Relaxed structures from a DFT study of Ti at the Σ5 (001) twist grain boundary in fcc Rh

They can include metastable forms and reference structures, such as a clean host or a free molecule. Learned potentials proposed many of the starting structures, and made any amorphous part.

A periodic cell (Rh149Ti), relaxed in r2SCAN with the first 20 atoms held:
150
Lattice="6.0093 6.0093 0 -6.0093 6.0093 0 -1.7949 2.9904 29.013" pbc="T T T"
Rh 1.199 3.612 0.053
Rh 1.199 9.621 0.053
Rh -1.803 6.61 1.849
Rh 4.206 6.611 1.849
Rh 0.623 1.818 2.097
Rh -0.586 4.186 2.097
Rh -4.228 5.393 2.096
Rh 1.781 5.392 2.096
Rh 0.623 7.827 2.097
Rh -3.02 9.035 2.098
Rh 2.989 9.035 2.098
Rh -0.586 10.195 2.097
Rh -1.814 4.178 28.816
Rh -4.18 5.386 28.814
Rh -3.021 7.82 28.818
Rh 2.988 7.82 28.818
Rh -5.389 9.029 28.817
Rh 0.62 9.029 28.817
Rh -1.814 10.187 28.816
Rh -4.18 11.394 28.814
Rh -1.208 2.39 3.914
Rh -2.402 4.818 3.917
Rh 3.606 4.821 3.916
Rh -0.016 6.011 3.916
Rh -3.597 7.206 3.916
Rh 2.409 7.204 3.917
Rh -1.209 8.402 3.915
Rh -0.013 12.021 3.917
Rh 1.2 3.606 3.954
Rh 1.2 9.614 3.951
Rh 0.594 1.793 5.831
Rh -0.613 4.206 5.831
Rh -4.206 5.413 5.83
Rh 1.799 5.414 5.837
Rh -1.808 6.607 5.827
Rh 4.201 6.608 5.827
Rh 0.59 7.804 5.828
Rh -3.004 9.01 5.831
Rh 3.006 9.007 5.827
Rh -0.613 10.218 5.826
Rh -1.2 2.403 7.73
Rh 1.189 3.603 7.739
Rh -2.431 4.809 7.718
Rh -0.006 6.004 7.732
Rh -3.609 7.215 7.732
Rh 2.41 7.228 7.719
Rh -1.19 8.401 7.714
Rh 1.188 9.612 7.732
Rh -2.421 10.808 7.731
Rh -0.017 12 7.716
Rh -0.597 4.203 9.637
Rh -4.212 5.409 9.628
Rh 1.785 5.395 9.637
Rh -1.812 6.597 9.627
Rh 4.193 6.6 9.625
Rh -5.405 7.817 9.637
Rh 0.591 7.804 9.633
Rh -3.032 9.015 9.629
Rh 2.985 9.007 9.629
Rh -0.614 10.227 9.627
Rh -1.201 2.403 11.502
Rh -2.406 4.789 11.542
Rh -3.626 7.212 11.542
Rh 2.368 7.169 11.541
Rh -1.24 8.436 11.505
Rh 1.192 9.625 11.542
Rh -2.446 10.807 11.544
Rh 0.021 12.032 11.539
Ti 1.177 3.629 11.612
Rh 0.003 5.986 11.552
Rh -0.654 4.181 13.376
Rh -1.796 6.63 13.359
Rh 4.207 6.621 13.351
Rh -5.448 7.81 13.357
Rh 0.559 7.837 13.363
Rh -2.999 8.989 13.358
Rh 2.998 8.972 13.355
Rh -0.632 10.21 13.362
Rh -4.201 5.405 13.605
Rh 1.793 5.417 13.592
Rh -1.182 2.397 15.41
Rh -1.166 8.409 15.434
Rh 0.039 4.829 15.656
Rh -2.394 5.984 15.657
Rh -4.75 7.204 15.657
Rh 1.244 7.2 15.655
Rh -3.604 9.634 15.655
Rh 2.401 9.63 15.653
Rh 0.038 10.841 15.652
Rh -2.395 11.997 15.658
Rh -1.781 4.19 17.471
Rh -4.185 5.406 17.51
Rh 1.826 5.409 17.51
Rh -0.584 6.621 17.475
Rh -2.97 7.817 17.475
Rh 3.039 7.814 17.474
Rh -5.402 9.011 17.472
Rh 0.61 9.009 17.474
Rh -1.779 10.202 17.471
Rh -0.58 12.632 17.471
Rh -1.182 2.402 19.389
Rh 0.009 4.804 19.385
Rh -2.378 6.009 19.387
Rh -4.792 7.215 19.387
Rh 1.217 7.216 19.389
Rh -1.184 8.411 19.389
Rh -3.586 9.606 19.386
Rh 2.423 9.604 19.386
Rh 0.01 10.812 19.386
Rh -2.377 12.02 19.386
Rh -1.792 4.204 21.286
Rh -4.192 5.406 21.287
Rh 1.818 5.406 21.287
Rh -0.58 6.608 21.289
Rh -2.99 7.802 21.284
Rh 3.02 7.804 21.284
Rh -5.394 9.016 21.284
Rh 0.615 9.016 21.285
Rh -1.793 10.212 21.284
Rh -0.581 12.617 21.289
Rh 0.018 4.804 23.187
Rh -2.39 6 23.188
Rh -4.796 7.213 23.187
Rh 1.214 7.214 23.187
Rh -7.205 8.409 23.183
Rh -1.196 8.409 23.183
Rh -3.593 9.61 23.184
Rh 2.417 9.61 23.185
Rh 0.017 10.812 23.187
Rh -2.391 12.009 23.187
Rh -1.784 4.203 25.085
Rh -4.199 5.411 25.085
Rh -0.592 6.606 25.083
Rh -2.993 7.8 25.084
Rh 3.016 7.8 25.084
Rh -5.406 9.006 25.085
Rh 0.602 9.006 25.085
Rh -1.784 10.212 25.086
Rh -4.199 11.42 25.085
Rh -0.592 12.615 25.082
Rh 0.003 4.815 26.999
Rh -2.384 6.008 26.998
Rh -4.814 7.201 26.998
Rh 1.196 7.201 26.999
Rh -7.201 8.394 26.999
Rh -1.191 8.394 27
Rh -3.599 9.609 26.96
Rh 2.411 9.608 26.96
Rh 0.004 10.824 26.999
Rh -2.384 12.017 26.998

A periodic cell (Rh149Ti), relaxed in r2SCAN with the first 20 atoms held:
150
Lattice="6.0093 6.0093 0 -6.0093 6.0093 0 -1.7949 2.9904 29.013" pbc="T T T"
Rh 1.199 3.612 0.053
Rh 1.199 9.621 0.053
Rh -1.803 6.61 1.849
Rh 4.206 6.611 1.849
Rh 0.623 1.818 2.097
Rh -0.586 4.186 2.097
Rh -4.228 5.393 2.096
Rh 1.781 5.392 2.096
Rh 0.623 7.827 2.097
Rh -3.02 9.035 2.098
Rh 2.989 9.035 2.098
Rh -0.586 10.195 2.097
Rh -1.814 4.178 28.816
Rh -4.18 5.386 28.814
Rh -3.021 7.82 28.818
Rh 2.988 7.82 28.818
Rh -5.389 9.029 28.817
Rh 0.62 9.029 28.817
Rh -1.814 10.187 28.816
Rh -4.18 11.394 28.814
Rh -1.209 2.393 3.913
Rh -2.403 4.823 3.916
Rh 3.607 4.823 3.916
Rh -0.016 6.013 3.916
Rh -3.598 7.208 3.916
Rh 2.412 7.208 3.916
Rh -1.208 8.402 3.914
Rh -0.016 12.023 3.916
Rh 1.201 3.607 3.954
Rh 1.2 9.617 3.954
Rh 0.594 1.798 5.827
Rh -0.614 4.211 5.827
Rh -4.21 5.419 5.832
Rh 1.799 5.419 5.832
Rh -1.808 6.612 5.828
Rh 4.201 6.613 5.828
Rh 0.594 7.808 5.827
Rh -3.002 9.014 5.827
Rh 3.007 9.015 5.827
Rh -0.614 10.222 5.827
Rh -1.203 2.408 7.725
Rh 1.188 3.61 7.731
Rh -2.418 4.806 7.727
Rh -0.008 6.014 7.728
Rh -3.607 7.221 7.729
Rh 2.401 7.222 7.727
Rh -1.204 8.417 7.725
Rh 1.188 9.62 7.731
Rh -2.419 10.817 7.727
Rh -0.008 12.023 7.728
Rh -0.61 4.22 9.63
Rh -4.217 5.416 9.629
Rh 1.791 5.416 9.628
Rh -1.816 6.61 9.624
Rh 4.194 6.609 9.624
Rh -5.413 7.815 9.629
Rh 0.598 7.817 9.63
Rh -3.025 9.023 9.629
Rh 2.986 9.022 9.629
Rh -0.61 10.23 9.628
Rh -1.218 2.41 11.504
Rh 1.189 3.626 11.544
Rh -2.429 4.822 11.538
Rh 0 6.017 11.542
Rh -3.623 7.206 11.542
Rh 2.388 7.203 11.541
Rh -1.219 8.422 11.503
Rh 1.192 9.633 11.541
Rh -2.429 10.829 11.539
Rh -0.002 12.025 11.54
Rh -0.65 4.21 13.354
Rh -1.8 6.639 13.36
Rh 4.212 6.635 13.362
Rh -5.439 7.847 13.365
Rh 0.569 7.844 13.361
Rh -3.005 9.002 13.355
Rh 3.005 8.998 13.356
Rh -0.636 10.214 13.358
Rh -4.234 5.412 13.579
Rh 1.789 5.409 13.601
Rh -1.2 2.392 15.409
Rh -1.182 8.413 15.422
Rh 1.264 7.173 15.635
Rh 0.047 4.792 15.659
Rh -2.401 5.971 15.654
Rh -4.769 7.192 15.65
Rh -3.601 9.613 15.664
Rh 2.402 9.623 15.657
Rh 0.051 10.83 15.655
Rh -2.388 11.964 15.658
Ti -0.568 6.623 17.399
Rh -1.778 4.198 17.472
Rh -4.162 5.42 17.509
Rh 1.808 5.397 17.511
Rh -2.952 7.79 17.468
Rh 3.018 7.781 17.47
Rh -5.424 9.014 17.474
Rh 0.606 8.975 17.463
Rh -1.759 10.161 17.472
Rh -0.583 12.617 17.474
Rh -1.187 2.391 19.39
Rh 0.003 4.802 19.379
Rh -2.369 6 19.388
Rh -4.788 7.211 19.389
Rh 1.206 7.195 19.38
Rh -1.176 8.386 19.381
Rh -3.585 9.593 19.384
Rh 2.42 9.59 19.384
Rh 0.015 10.798 19.383
Rh -2.377 12 19.386
Rh -1.791 4.195 21.282
Rh -4.205 5.387 21.297
Rh 1.814 5.398 21.282
Rh -0.581 6.598 21.282
Rh -2.986 7.792 21.281
Rh 3.033 7.801 21.293
Rh -5.385 8.99 21.296
Rh 0.613 9.003 21.282
Rh -1.801 10.217 21.293
Rh -0.581 12.606 21.288
Rh 0.018 4.795 23.184
Rh -2.39 5.992 23.184
Rh -4.797 7.208 23.188
Rh 1.214 7.204 23.184
Rh -7.208 8.399 23.185
Rh -1.195 8.402 23.179
Rh -3.593 9.603 23.186
Rh 2.416 9.602 23.187
Rh 0.022 10.806 23.187
Rh -2.389 11.998 23.187
Rh -1.785 4.198 25.085
Rh -4.198 5.409 25.085
Rh -0.592 6.6 25.082
Rh -2.992 7.796 25.083
Rh 3.016 7.792 25.083
Rh -5.409 9.002 25.085
Rh 0.603 9.001 25.085
Rh -1.782 10.206 25.085
Rh -4.199 11.414 25.084
Rh -0.592 12.609 25.086
Rh 0.002 4.812 26.998
Rh -2.385 6.006 26.997
Rh -4.814 7.2 26.999
Rh 1.197 7.197 26.997
Rh -7.202 8.39 27
Rh -1.19 8.391 26.999
Rh -3.599 9.606 26.962
Rh 2.411 9.606 26.963
Rh 0.005 10.822 26.999
Rh -2.383 12.013 26.999

A periodic cell (Rh149Ti), relaxed in r2SCAN with the first 20 atoms held:
150
Lattice="6.0093 6.0093 0 -6.0093 6.0093 0 -1.7949 2.9904 29.013" pbc="T T T"
Rh 1.199 3.612 0.053
Rh 1.199 9.621 0.053
Rh -1.803 6.61 1.849
Rh 4.206 6.611 1.849
Rh 0.623 1.818 2.097
Rh -0.586 4.186 2.097
Rh -4.228 5.393 2.096
Rh 1.781 5.392 2.096
Rh 0.623 7.827 2.097
Rh -3.02 9.035 2.098
Rh 2.989 9.035 2.098
Rh -0.586 10.195 2.097
Rh -1.814 4.178 28.816
Rh -4.18 5.386 28.814
Rh -3.021 7.82 28.818
Rh 2.988 7.82 28.818
Rh -5.389 9.029 28.817
Rh 0.62 9.029 28.817
Rh -1.814 10.187 28.816
Rh -4.18 11.394 28.814
Rh -1.205 2.394 3.914
Rh -2.399 4.824 3.916
Rh 3.61 4.824 3.916
Rh -0.011 6.014 3.916
Rh -3.593 7.209 3.915
Rh 2.416 7.209 3.916
Rh -1.204 8.403 3.914
Rh -0.011 12.024 3.916
Rh 1.204 3.609 3.954
Rh 1.204 9.618 3.954
Rh 0.603 1.801 5.827
Rh -0.606 4.214 5.827
Rh -4.201 5.421 5.832
Rh 1.808 5.422 5.832
Rh -1.8 6.615 5.828
Rh 4.21 6.615 5.828
Rh 0.602 7.81 5.827
Rh -2.995 9.018 5.826
Rh 3.014 9.017 5.827
Rh -0.606 10.224 5.827
Rh -1.192 2.412 7.725
Rh 1.2 3.615 7.731
Rh -2.407 4.81 7.727
Rh 0.003 6.017 7.728
Rh -3.596 7.225 7.728
Rh 2.413 7.225 7.729
Rh -1.192 8.421 7.725
Rh 1.199 9.623 7.731
Rh -2.406 10.82 7.726
Rh 0.004 12.027 7.728
Rh -0.595 4.227 9.629
Rh -4.202 5.419 9.628
Rh 1.808 5.421 9.628
Rh -1.802 6.615 9.624
Rh 4.209 6.614 9.624
Rh -5.396 7.821 9.627
Rh 0.613 7.821 9.63
Rh -3.008 9.027 9.629
Rh 3.003 9.027 9.63
Rh -0.596 10.234 9.628
Rh -1.196 2.419 11.503
Rh 1.211 3.633 11.542
Rh -2.406 4.826 11.542
Rh 0.018 6.024 11.542
Rh -3.602 7.212 11.539
Rh 2.408 7.21 11.542
Rh -1.198 8.428 11.504
Rh 1.214 9.643 11.541
Rh -2.41 10.835 11.541
Rh 0.016 12.03 11.538
Rh -0.615 4.207 13.357
Rh -1.772 6.642 13.365
Rh 4.233 6.643 13.361
Rh -5.413 7.848 13.357
Rh 0.602 7.863 13.355
Rh -2.982 9.007 13.359
Rh 3.031 9.01 13.357
Rh -0.619 10.218 13.36
Rh -4.203 5.437 13.579
Rh 1.803 5.421 13.601
Rh -1.188 2.383 15.422
Rh -1.201 8.409 15.409
Rh -2.427 11.955 15.639
Rh 0.012 4.799 15.665
Rh -2.408 5.968 15.653
Rh -4.78 7.158 15.651
Rh 1.201 7.162 15.655
Rh -3.646 9.598 15.658
Rh 2.379 9.611 15.653
Rh 0.022 10.816 15.659
Ti 3.03 7.777 17.399
Rh -1.811 4.149 17.468
Rh -4.18 5.36 17.51
Rh 1.804 5.4 17.511
Rh -0.586 6.621 17.474
Rh -2.992 7.792 17.473
Rh -5.446 8.968 17.473
Rh 0.607 8.983 17.471
Rh -1.823 10.2 17.471
Rh -0.624 12.614 17.461
Rh -1.212 2.375 19.381
Rh -0.01 4.785 19.386
Rh -2.39 5.988 19.388
Rh -4.813 7.19 19.384
Rh 1.209 7.204 19.382
Rh -1.199 8.397 19.389
Rh -3.61 9.585 19.387
Rh 2.408 9.576 19.387
Rh -0.012 10.798 19.382
Rh -2.405 12.013 19.378
Rh -1.809 4.185 21.282
Rh -4.216 5.404 21.297
Rh 1.805 5.395 21.283
Rh -0.611 6.583 21.301
Rh -3.005 7.789 21.283
Rh 3.005 7.789 21.277
Rh -5.395 9.009 21.293
Rh 0.602 8.999 21.28
Rh -1.799 10.185 21.294
Rh -0.598 12.604 21.284
Rh 0.007 4.792 23.189
Rh -2.399 5.99 23.189
Rh -4.806 7.198 23.186
Rh 1.201 7.202 23.184
Rh -7.216 8.397 23.179
Rh -1.209 8.4 23.184
Rh -3.608 9.598 23.185
Rh 2.405 9.598 23.181
Rh 0.006 10.802 23.188
Rh -2.403 11.998 23.184
Rh -1.791 4.194 25.086
Rh -4.204 5.403 25.084
Rh -0.6 6.6 25.083
Rh -3.002 7.792 25.086
Rh 3.009 7.792 25.083
Rh -5.416 8.996 25.085
Rh 0.595 9 25.085
Rh -1.795 10.205 25.084
Rh -4.208 11.413 25.085
Rh -0.6 12.606 25.082
Rh 0 4.812 27.002
Rh -2.387 6.004 26.998
Rh -4.816 7.196 26.999
Rh 1.191 7.199 26.998
Rh -7.204 8.388 26.999
Rh -1.196 8.392 27
Rh -3.604 9.604 26.961
Rh 2.408 9.605 26.959
Rh -0.001 10.821 27.002
Rh -2.39 12.012 26.996

A periodic cell (Rh149Ti), relaxed in r2SCAN with the first 20 atoms held:
150
Lattice="6.0093 6.0093 0 -6.0093 6.0093 0 -1.7949 2.9904 29.013" pbc="T T T"
Rh 1.199 3.612 0.053
Rh 1.199 9.621 0.053
Rh -1.803 6.61 1.849
Rh 4.206 6.611 1.849
Rh 0.623 1.818 2.097
Rh -0.586 4.186 2.097
Rh -4.228 5.393 2.096
Rh 1.781 5.392 2.096
Rh 0.623 7.827 2.097
Rh -3.02 9.035 2.098
Rh 2.989 9.035 2.098
Rh -0.586 10.195 2.097
Rh -1.814 4.178 28.816
Rh -4.18 5.386 28.814
Rh -3.021 7.82 28.818
Rh 2.988 7.82 28.818
Rh -5.389 9.029 28.817
Rh 0.62 9.029 28.817
Rh -1.814 10.187 28.816
Rh -4.18 11.394 28.814
Rh -1.207 2.389 3.913
Rh -2.402 4.819 3.915
Rh 3.608 4.819 3.916
Rh -0.014 6.01 3.916
Rh -3.596 7.204 3.916
Rh 2.413 7.204 3.916
Rh -1.207 8.398 3.913
Rh -0.014 12.019 3.916
Rh 1.202 3.604 3.954
Rh 1.201 9.613 3.954
Rh 0.597 1.791 5.827
Rh -0.612 4.203 5.827
Rh -4.207 5.411 5.832
Rh 1.802 5.411 5.832
Rh -1.806 6.604 5.827
Rh 4.204 6.605 5.828
Rh 0.596 7.8 5.827
Rh -3 9.007 5.827
Rh 3.009 9.007 5.827
Rh -0.611 10.214 5.827
Rh -1.2 2.397 7.725
Rh 1.192 3.599 7.731
Rh -2.415 4.795 7.727
Rh -0.005 6.002 7.727
Rh -3.603 7.211 7.728
Rh 2.405 7.21 7.729
Rh -1.2 8.406 7.725
Rh 1.191 9.608 7.73
Rh -2.414 10.805 7.727
Rh -0.004 12.012 7.728
Rh -0.606 4.205 9.63
Rh -4.213 5.402 9.628
Rh 1.796 5.4 9.628
Rh -1.81 6.594 9.623
Rh 4.198 6.593 9.623
Rh -5.408 7.802 9.629
Rh 0.603 7.802 9.629
Rh -3.017 9.008 9.63
Rh 2.991 9.008 9.628
Rh -0.604 10.213 9.629
Rh -1.212 2.389 11.503
Rh 1.197 3.609 11.544
Rh -2.419 4.801 11.538
Rh 0.007 5.997 11.542
Rh -3.618 7.184 11.539
Rh 2.394 7.185 11.539
Rh -1.209 8.4 11.504
Rh 1.198 9.615 11.542
Rh -2.421 10.807 11.541
Rh 0.004 12.005 11.542
Rh -0.631 4.178 13.361
Rh -1.788 6.612 13.359
Rh 4.218 6.613 13.356
Rh -5.435 7.82 13.36
Rh 0.578 7.823 13.361
Rh -3.006 8.967 13.352
Rh 3.009 8.982 13.355
Rh -0.634 10.188 13.365
Rh -4.209 5.38 13.579
Rh 1.802 5.396 13.602
Rh -1.206 2.41 15.422
Rh -1.192 8.402 15.408
Rh 0.034 4.854 15.641
Rh -2.415 5.993 15.657
Rh -4.774 7.198 15.65
Rh 1.252 7.211 15.654
Rh -3.595 9.647 15.657
Rh 2.385 9.651 15.653
Rh 0.015 10.84 15.655
Rh -2.404 12.009 15.663
Ti -5.424 9.032 17.4
Rh -1.771 4.194 17.461
Rh -4.223 5.439 17.509
Rh 1.812 5.399 17.512
Rh -0.571 6.608 17.471
Rh -3 7.825 17.47
Rh 3.053 7.841 17.472
Rh 0.599 9.016 17.474
Rh -1.808 10.187 17.475
Rh -0.583 12.659 17.468
Rh -1.179 2.415 19.381
Rh 0.01 4.797 19.377
Rh -2.383 6.012 19.382
Rh -4.8 7.231 19.389
Rh 1.216 7.223 19.388
Rh -1.193 8.411 19.389
Rh -3.604 9.604 19.38
Rh 2.419 9.618 19.382
Rh -0.005 10.822 19.388
Rh -2.385 12.026 19.386
Rh -1.795 4.207 21.279
Rh -4.188 5.398 21.298
Rh 1.81 5.406 21.283
Rh -0.595 6.625 21.298
Rh -2.996 7.81 21.28
Rh 3 7.8 21.293
Rh -5.4 9.019 21.277
Rh 0.61 9.02 21.283
Rh -1.782 10.227 21.297
Rh -0.584 12.625 21.287
Rh 0.015 4.806 23.183
Rh -2.394 6.002 23.189
Rh -4.8 7.217 23.184
Rh 1.213 7.218 23.188
Rh -7.21 8.413 23.178
Rh -1.198 8.409 23.184
Rh -3.596 9.614 23.18
Rh 2.411 9.618 23.184
Rh 0.011 10.815 23.188
Rh -2.395 12.013 23.189
Rh -1.787 4.206 25.084
Rh -4.205 5.415 25.084
Rh -0.592 6.607 25.082
Rh -2.996 7.801 25.083
Rh 3.015 7.804 25.083
Rh -5.409 9.009 25.085
Rh 0.601 9.009 25.088
Rh -1.787 10.212 25.085
Rh -4.201 11.422 25.085
Rh -0.596 12.618 25.083
Rh 0.004 4.817 26.998
Rh -2.385 6.009 27
Rh -4.816 7.201 26.997
Rh 1.197 7.203 26.999
Rh -7.203 8.397 26.998
Rh -1.191 8.393 27
Rh -3.599 9.608 26.96
Rh 2.409 9.611 26.961
Rh 0.001 10.825 27
Rh -2.385 12.018 27.001

A periodic cell (Rh149Ti), relaxed in r2SCAN with the first 20 atoms held:
150
Lattice="6.0093 6.0093 0 -6.0093 6.0093 0 -1.7949 2.9904 29.013" pbc="T T T"
Rh 1.199 3.612 0.053
Rh 1.199 9.621 0.053
Rh -1.803 6.61 1.849
Rh 4.206 6.611 1.849
Rh 0.623 1.818 2.097
Rh -0.586 4.186 2.097
Rh -4.228 5.393 2.096
Rh 1.781 5.392 2.096
Rh 0.623 7.827 2.097
Rh -3.02 9.035 2.098
Rh 2.989 9.035 2.098
Rh -0.586 10.195 2.097
Rh -1.814 4.178 28.816
Rh -4.18 5.386 28.814
Rh -3.021 7.82 28.818
Rh 2.988 7.82 28.818
Rh -5.389 9.029 28.817
Rh 0.62 9.029 28.817
Rh -1.814 10.187 28.816
Rh -4.18 11.394 28.814
Rh -1.204 2.395 3.915
Rh -2.401 4.824 3.916
Rh 3.607 4.827 3.916
Rh -0.014 6.015 3.916
Rh -3.596 7.207 3.916
Rh 2.413 7.209 3.917
Rh -1.207 8.403 3.914
Rh -0.014 12.024 3.913
Rh 1.201 3.61 3.954
Rh 1.199 9.617 3.955
Rh 0.6 1.8 5.826
Rh -0.611 4.215 5.831
Rh -4.208 5.418 5.831
Rh 1.804 5.422 5.836
Rh -1.806 6.615 5.832
Rh 4.206 6.618 5.829
Rh 0.596 7.81 5.832
Rh -2.999 9.018 5.825
Rh 3.009 9.017 5.825
Rh -0.614 10.224 5.828
Rh -1.208 2.399 7.715
Rh 1.191 3.617 7.734
Rh -2.413 4.813 7.731
Rh -0.004 6.017 7.736
Rh -3.619 7.235 7.716
Rh 2.404 7.224 7.733
Rh -1.197 8.418 7.73
Rh 1.202 9.638 7.722
Rh -2.4 10.812 7.719
Rh -0.004 12.026 7.729
Rh -0.601 4.235 9.629
Rh -4.209 5.416 9.628
Rh 1.786 5.428 9.636
Rh -1.799 6.608 9.631
Rh 4.197 6.621 9.628
Rh -5.399 7.825 9.628
Rh 0.596 7.809 9.638
Rh -3.017 9.028 9.632
Rh 2.991 9.024 9.633
Rh -0.611 10.235 9.629
Rh -1.181 2.442 11.505
Rh 1.191 3.651 11.548
Rh -2.399 4.83 11.541
Rh -3.596 7.189 11.539
Rh -1.205 8.411 11.502
Rh 1.18 9.621 11.545
Rh -2.443 10.856 11.541
Rh 0.007 12.032 11.54
Ti 0.022 6.037 11.614
Rh 2.377 7.207 11.552
Rh -2.995 9.013 13.35
Rh -0.628 4.203 13.363
Rh -1.811 6.651 13.358
Rh 4.228 6.655 13.362
Rh -5.417 7.845 13.363
Rh 0.573 7.868 13.378
Rh 3.024 9.007 13.356
Rh -0.644 10.226 13.357
Rh -4.209 5.403 13.605
Rh 1.813 5.421 13.591
Rh -1.193 2.366 15.432
Rh -1.196 8.39 15.412
Rh -4.768 7.169 15.648
Rh 0.033 4.801 15.658
Rh -2.395 5.949 15.661
Rh 1.238 7.168 15.651
Rh -3.614 9.604 15.658
Rh 2.39 9.603 15.656
Rh 0.029 10.813 15.655
Rh -2.4 11.973 15.658
Rh -1.785 4.167 17.474
Rh -4.195 5.383 17.51
Rh 1.818 5.382 17.511
Rh -0.589 6.601 17.471
Rh -2.979 7.789 17.472
Rh 3.029 7.793 17.475
Rh -5.406 8.985 17.473
Rh 0.6 8.986 17.473
Rh -1.788 10.177 17.474
Rh -0.591 12.608 17.474
Rh -1.189 2.383 19.389
Rh 0.003 4.785 19.386
Rh -2.385 5.991 19.385
Rh -4.799 7.196 19.389
Rh 1.212 7.197 19.388
Rh -1.189 8.391 19.389
Rh -3.591 9.584 19.387
Rh 2.417 9.586 19.387
Rh 0.002 10.795 19.386
Rh -2.384 12.001 19.388
Rh -1.799 4.189 21.285
Rh -4.197 5.391 21.287
Rh 1.813 5.39 21.287
Rh -0.585 6.592 21.289
Rh -2.995 7.788 21.285
Rh 3.016 7.788 21.285
Rh -5.4 9.001 21.284
Rh 0.611 9 21.286
Rh -1.797 10.197 21.285
Rh -0.585 12.601 21.29
Rh 0.014 4.792 23.187
Rh -2.395 5.988 23.188
Rh -4.799 7.202 23.187
Rh 1.21 7.201 23.188
Rh -7.209 8.397 23.183
Rh -1.199 8.397 23.183
Rh -3.597 9.599 23.184
Rh 2.412 9.599 23.185
Rh 0.015 10.8 23.188
Rh -2.394 11.997 23.188
Rh -1.787 4.195 25.085
Rh -4.201 5.404 25.085
Rh -0.595 6.598 25.083
Rh -2.995 7.793 25.084
Rh 3.014 7.792 25.084
Rh -5.409 8.999 25.085
Rh 0.6 8.998 25.085
Rh -1.787 10.204 25.085
Rh -4.202 11.413 25.085
Rh -0.595 12.607 25.083
Rh 0.002 4.811 26.999
Rh -2.386 6.004 26.997
Rh -4.815 7.197 26.998
Rh 1.194 7.197 26.998
Rh -7.202 8.39 26.999
Rh -1.193 8.39 27
Rh -3.6 9.605 26.96
Rh 2.41 9.605 26.961
Rh 0.003 10.821 26.999
Rh -2.386 12.013 26.998
